Relaxed surfaces of CrPO5 (Pnma)

Miller indices refer to the conventional cell with roughly a = 7.8 Å, b = 6.0 Å, c = 6.9 Å. A slab's termination, or an adsorbate's site, needn't be the most stable one. Unless it was free, the lattice is the bulk crystal's, which may come from another functional.

A (101) slab (8 Cr, 40 O and 8 P atoms), relaxed in r2SCAN:
56
Lattice="6.0042 0 0 0 10.6052 0 0 0 24.7725" pbc="T T F"
O 4.503 0.17 7.192
O 0.267 8.956 7.908
O 2.736 8.956 7.908
O 1.501 5.327 8.004
Cr 4.503 9.456 7.959
O 4.503 6.998 8.334
O 1.501 0.476 8.495
P 1.501 9.573 8.639
O 3.281 2.211 9.076
O 5.726 2.211 9.076
O 4.503 4.409 9.23
P 1.501 5.283 9.47
Cr 1.501 2.053 9.626
P 4.503 2.944 9.666
Cr 4.503 6.211 9.678
O 4.503 9.923 9.683
O 1.501 3.826 10.079
O 1.501 9.093 10.082
O 0.276 6.008 10.164
O 2.726 6.008 10.164
O 4.503 7.682 10.888
O 1.501 1.343 10.989
P 4.503 9.18 11.072
O 4.503 2.795 11.193
O 3.291 9.689 11.854
O 5.715 9.689 11.854
Cr 1.501 9.192 11.96
O 4.503 5.167 12.384
O 1.501 7.723 12.385
Cr 4.503 3.699 12.809
O 0.289 3.202 12.915
O 2.713 3.202 12.915
O 1.501 10.095 13.577
P 1.501 3.71 13.697
O 4.503 0.941 13.78
O 1.501 5.209 13.881
O 3.278 6.882 14.605
O 5.728 6.882 14.605
O 4.503 3.798 14.687
O 4.503 9.064 14.691
Cr 4.503 0.232 15.144
O 1.501 2.967 15.086
Cr 1.501 6.679 15.091
P 1.501 9.946 15.103
P 4.503 7.607 15.299
O 1.501 8.481 15.539
O 0.278 0.073 15.693
O 2.724 0.073 15.693
P 4.503 3.318 16.13
O 4.503 1.809 16.274
O 1.501 5.891 16.435
Cr 1.501 3.435 16.81
O 4.503 7.562 16.765
O 3.269 3.935 16.861
O 5.737 3.935 16.861
O 1.501 2.116 17.577

A (001) slab (8 Cr, 40 O and 8 P atoms), relaxed in r2SCAN:
56
Lattice="6.0042 0 0 0 7.9142 0 0 0 28.2881" pbc="T T F"
O 3.253 3.067 7.232
O 5.753 3.067 7.232
Cr 1.501 2.839 7.816
O 1.501 1.31 8.014
P 4.503 3.091 8.14
O 1.501 4.97 8.173
O 4.503 4.401 8.912
O 4.503 1.879 9.064
O 1.501 3.153 9.658
P 1.501 4.732 9.667
O 4.503 7.007 9.653
Cr 4.503 5.609 10.29
O 0.31 5.243 10.495
O 2.692 5.243 10.495
O 0.272 0.949 10.689
O 2.73 0.949 10.689
Cr 4.503 1.471 10.915
O 4.503 2.901 11.464
P 1.501 0.911 11.619
O 4.503 5.889 12.122
O 1.501 7.503 12.385
O 4.503 0.471 12.511
O 1.501 2.113 12.564
P 4.503 7.005 13.171
O 1.501 4.993 13.302
Cr 1.501 6.414 13.885
O 3.296 6.856 14.115
O 5.71 6.856 14.115
O 3.296 2.899 14.17
O 5.71 2.899 14.17
Cr 1.501 2.457 14.4
O 1.501 1.037 14.983
P 4.503 3.048 15.114
O 1.501 6.07 15.721
O 4.503 4.428 15.774
O 1.501 3.546 15.9
O 4.503 1.932 16.163
P 1.501 4.868 16.666
O 4.503 6.859 16.821
Cr 4.503 5.429 17.37
O 0.272 4.906 17.596
O 2.73 4.906 17.596
O 0.31 1.287 17.79
O 2.692 1.287 17.79
Cr 4.503 1.653 17.995
P 1.501 0.776 18.619
O 4.503 3.051 18.632
O 1.501 7.111 18.627
O 4.503 5.837 19.222
O 4.503 0.445 19.373
O 1.501 1.014 20.112
P 4.503 7.049 20.146
O 1.501 5.269 20.271
Cr 1.501 6.798 20.469
O 3.253 7.025 21.053
O 5.753 7.025 21.053

A (102) slab (16 Cr, 80 O and 16 P atoms, net moment 0.3 μB), relaxed in r2SCAN with the first 48 atoms held:
112
Lattice="6.0042 0 0 0 17.3313 0 0 0 28.7059" pbc="T T F"
O 1.501 7.775 11.713
O 4.503 16.187 11.826
O 0.291 2.354 11.895
O 2.711 2.354 11.895
O 4.503 6.141 12.252
O 1.501 5.361 12.493
O 3.293 9.148 12.851
O 5.713 9.148 12.851
O 1.501 12.646 12.919
O 4.503 3.727 13.033
Cr 1.501 8.836 13.245
P 4.503 5.197 13.456
O 4.503 0.819 13.587
O 4.503 13.832 13.619
O 0.291 16.116 13.608
O 2.711 16.116 13.608
Cr 4.503 16.618 13.639
P 4.503 9.627 13.674
O 4.503 11.153 13.775
O 1.501 10.453 14.194
Cr 1.501 4.987 14.331
P 1.501 11.979 14.296
O 1.501 3.455 14.382
O 3.293 5.489 14.361
O 5.713 5.489 14.361
O 1.501 7.774 14.351
P 1.501 16.409 14.514
Cr 4.503 12.77 14.725
O 1.501 0.547 14.937
O 4.503 8.959 15.05
O 0.291 12.457 15.119
O 2.711 12.457 15.119
O 4.503 16.244 15.476
O 1.501 15.464 15.717
O 3.293 1.92 16.074
O 5.713 1.92 16.074
O 1.501 5.418 16.143
O 4.503 13.83 16.256
Cr 1.501 1.608 16.468
P 4.503 15.3 16.679
O 4.503 6.604 16.842
O 0.291 8.888 16.832
O 2.711 8.888 16.832
O 4.503 10.923 16.811
P 4.503 2.399 16.897
Cr 4.503 9.39 16.862
O 4.503 3.925 16.999
P 1.501 4.751 17.519
O 0.25 13.191 7.311
O 2.752 13.191 7.311
O 4.503 15.115 7.293
Cr 4.503 13.641 7.738
P 1.501 13.538 8.154
O 1.501 15.011 8.522
O 4.503 11.799 8.941
O 1.501 12.62 9.373
O 4.503 14.077 9.546
O 1.501 2.343 9.637
O 3.265 16.485 9.639
O 5.742 16.485 9.639
Cr 1.501 16.111 10.101
P 4.503 12.637 10.195
O 4.503 7.982 10.27
O 4.503 3.776 10.403
O 0.284 6.005 10.358
O 2.718 6.005 10.358
Cr 4.503 6.466 10.505
P 4.503 16.891 10.461
O 4.503 1.084 10.588
P 1.501 1.849 11.029
Cr 1.501 12.118 11.13
O 1.501 14.981 11.142
O 1.501 0.287 11.16
O 1.501 10.578 11.171
O 3.313 12.52 11.167
O 5.693 12.52 11.167
P 1.501 6.299 11.281
Cr 4.503 2.674 11.494
O 1.501 3.231 17.398
Cr 1.501 15.071 17.543
O 1.501 0.558 17.588
O 1.501 13.539 17.571
O 3.28 15.602 17.568
O 5.726 15.602 17.568
P 1.501 9.057 17.752
Cr 4.503 5.506 17.92
O 4.503 1.777 18.263
O 0.286 5.216 18.344
O 2.716 5.216 18.344
O 1.501 10.412 18.44
O 4.503 8.971 18.696
O 1.501 7.898 18.78
O 4.503 13.962 19.436
O 1.501 15.411 19.412
O 4.503 6.568 19.506
O 3.31 11.715 19.597
O 5.696 11.715 19.597
P 4.503 8.034 19.902
Cr 1.501 11.485 19.962
P 4.503 12.541 20.125
O 4.503 16.355 20.107
Cr 1.501 7.762 20.59
O 1.501 13.182 20.613
O 3.257 8.343 20.787
O 5.749 8.343 20.787
P 1.501 14.703 20.756
Cr 4.503 15.067 20.942
O 1.501 6.271 20.961
O 1.501 10.508 21.157
O 4.503 12.955 21.574
O 0.249 15.096 21.57
O 2.753 15.096 21.57

A (100) slab (8 Cr, 40 O and 8 P atoms), relaxed in r2SCAN:
56
Lattice="6.0042 0 0 0 7.0595 0 0 0 31.9824" pbc="T T F"
O 4.503 6.063 7.19
O 1.501 0.202 8.057
Cr 4.503 5.756 8.683
O 0.223 5.33 9.15
O 2.78 5.33 9.15
P 1.501 6.302 9.162
O 4.503 0.28 9.519
O 1.501 6.922 10.595
P 4.503 0.808 10.978
O 3.279 1.716 11.133
O 5.727 1.716 11.133
O 4.503 4.305 11.087
Cr 1.501 1.417 11.602
O 1.501 3.274 11.893
O 4.503 6.765 12.02
Cr 4.503 4.949 12.48
O 0.284 5.214 12.938
O 2.718 5.214 12.938
O 1.501 0.893 13.045
P 1.501 4.273 13.047
O 4.503 3.463 13.603
O 1.501 3.583 14.415
P 4.503 2.767 14.967
O 3.293 1.824 15.073
O 5.713 1.824 15.073
O 4.503 6.179 15.052
Cr 1.501 2.066 15.512
O 1.501 0.234 15.86
O 4.503 3.764 16.122
Cr 4.503 5.595 16.47
O 1.501 2.649 16.93
O 0.291 5.353 16.909
O 2.711 5.353 16.909
P 1.501 6.297 17.016
O 4.503 0.053 17.567
O 1.501 6.993 18.379
P 4.503 0.743 18.936
O 4.503 4.423 18.937
O 3.286 1.685 19.045
O 5.72 1.685 19.045
Cr 1.501 1.419 19.503
O 1.501 3.235 19.962
O 4.503 6.804 20.089
Cr 4.503 4.947 20.38
O 0.277 5.245 20.849
O 2.725 5.245 20.849
O 1.501 0.776 20.895
P 1.501 4.338 21.004
O 4.503 3.393 21.387
O 1.501 3.81 22.463
O 3.225 1.8 22.832
O 5.782 1.8 22.832
P 4.503 2.772 22.821
Cr 1.501 2.226 23.299
O 4.503 3.732 23.926
O 1.501 2.533 24.793
